Relaxed crystal structures

La2IrAs2 (P63/mmc), relaxed in r2SCAN:
{"group": "P6_3/mmc", "cell": {"a": 4.28, "c": 15.867}, "sites": [["La", "4f", "1/3", "2/3", 0.1164], ["Ir", "2b", 0, 0, 0.25], ["As", "2a", 0, 0, 0], ["As", "2d", "1/3", "2/3", 0.75]]}

La2RhAs2 (P63/mmc), relaxed in r2SCAN:
{"group": "P6_3/mmc", "cell": {"a": 4.289, "c": 15.737}, "sites": [["La", "4f", "1/3", "2/3", 0.1167], ["Rh", "2b", 0, 0, 0.25], ["As", "2a", 0, 0, 0], ["As", "2d", "1/3", "2/3", 0.75]]}
